Relaxed surfaces of LiPBa (P4/nmm)

Miller indices refer to the conventional cell with roughly a = 4.5 Å, c = 7.0 Å. A slab's termination, or an adsorbate's site, needn't be the most stable one. Unless it was free, the lattice is the bulk crystal's, which may come from another functional.

A (001) slab (4 Ba, 4 Li and 4 P atoms), relaxed in r2SCAN:
12
Lattice="4.5545 0 0 0 4.5545 0 0 0 27.4691" pbc="T T F"
Ba 3.416 3.416 7.955
P 1.139 1.139 8.781
Li 3.416 1.139 10.189
Li 1.139 3.416 10.189
P 3.416 3.416 11.609
Ba 1.139 1.139 12.438
Ba 3.416 3.416 15.031
P 1.139 1.139 15.86
Li 3.416 1.139 17.28
Li 1.139 3.416 17.28
P 3.416 3.416 18.688
Ba 1.139 1.139 19.515

A (001) slab with CO added as an adsorbate (8 Ba, 1 C, 8 Li, 1 O and 8 P atoms), relaxed in r2SCAN with the first 12 atoms held:
26
Lattice="4.5545 4.5545 0 -4.5545 4.5545 0 0 0 27.4691" pbc="T T F"
Ba -1.139 3.416 6.705
Ba 3.416 3.416 6.705
P 1.139 1.139 7.531
P 1.139 5.693 7.531
Li -1.139 1.139 8.939
Li -3.416 3.416 8.939
Li 1.139 3.416 8.939
Li -1.139 5.693 8.939
P -1.139 3.416 10.359
P 3.416 3.416 10.359
Ba 1.139 1.139 11.188
Ba 1.139 5.693 11.188
Ba -1.137 3.419 13.744
Ba -1.137 7.965 13.811
P 1.137 1.138 14.621
P 1.144 5.692 14.616
Li -1.141 1.217 16.082
Li -3.303 3.411 16.075
Li 1.03 3.418 16.075
Li -1.135 5.614 16.106
P -1.135 7.959 17.284
P -1.136 3.419 17.548
Ba 1.104 1.135 18.571
Ba 1.171 5.693 18.584
C -1.12 7.842 19.189
O 3.422 4.391 19.818
